Computed properties of Ti2GaP3 (P-6m2)

This crystal was modelled from Sc2GaP3 (P-6m2; itself a randomly generated crystal) by replacing Sc by Ti.

The DFT code relaxed the cell in LDA, with the DFT code's soft PAW datasets, plane waves to 420 eV, Gaussian smearing of 0.1 eV. A copy was also relaxed with the machine-learned potential PET-OMat-S and r2SCAN.

Computing times, on virtual CPUs of a shared Intel Xeon (Granite Rapids) server
Method | k-points | One run
LDA | 12×12×4 | 37 s on 1 CPU
r2SCAN | 12×12×4 | 49 s on 1 CPU
PET-OMat-S | n/a | under 1 s on 1 CPU
One run is the wall time to compute the 6-atom cell from scratch, at fixed geometry with those k-points, plus any analysis of its bands, orbitals and charges, which differs between methods.

A machine-learned potential finds that this structure, once disturbed, distorts and gains at least 32 meV per atom. The density of states is a broadened average over interpolated bands, and can be 20% or more from the value at the Fermi level itself. The orbitals' densities at the program's own Fermi level add up to more than the LDA density of states. Two such values in three are over 10% too low, and some by half. The formation energy's elemental references include orthorhombic P.

The crystal is hexagonal, P-6m2 (No. 187), with a = 3.431 Å, c = 8.984 Å. Its sites are P 2h (1/3, 2/3, 0.327), 1a (0, 0, 0); Ti 2i (2/3, 1/3, 0.169); Ga 1f (2/3, 1/3, 1/2).

At 0 K, LDA finds it unstable against strain.

Property | LDA | PET-OMat-S | r2SCAN
Formation energy (eV/atom) | −0.738 | −0.667 | −0.725
Volume per atom (Å³) | 15.26 | 16.44 | 16.17
Density of states at E_F (states/eV per atom) | 0.33 | n/a | 0.41

It has no band gap in LDA, and the states at the Fermi level are mainly Ti d.